Relaxed structures from a DFT study of a free-standing (110) film of 5 cation layers cut from rock salt (Fm-3m) MgO; bare

They can include metastable forms, forms that only their symmetry keeps from distorting, and reference structures, such as a clean host or a free molecule. Many lattices were held, and may come from another functional. Learned potentials proposed many of the starting structures, and made any amorphous part.

A film (5 Mg and 5 O atoms), relaxed in r2SCAN+rVV10:
10
Lattice="2.9606 0 0 0 4.1869 0 0 0 19.8" pbc="T T F"
O 1.479 4.186 6.981
Mg 1.479 2.093 7.06
O 2.96 2.093 8.405
Mg 2.96 4.186 8.359
Mg 1.479 2.093 9.9
O 1.479 4.186 9.9
O 2.96 2.093 11.395
Mg 2.96 4.186 11.441
Mg 1.479 2.093 12.74
O 1.479 4.186 12.819
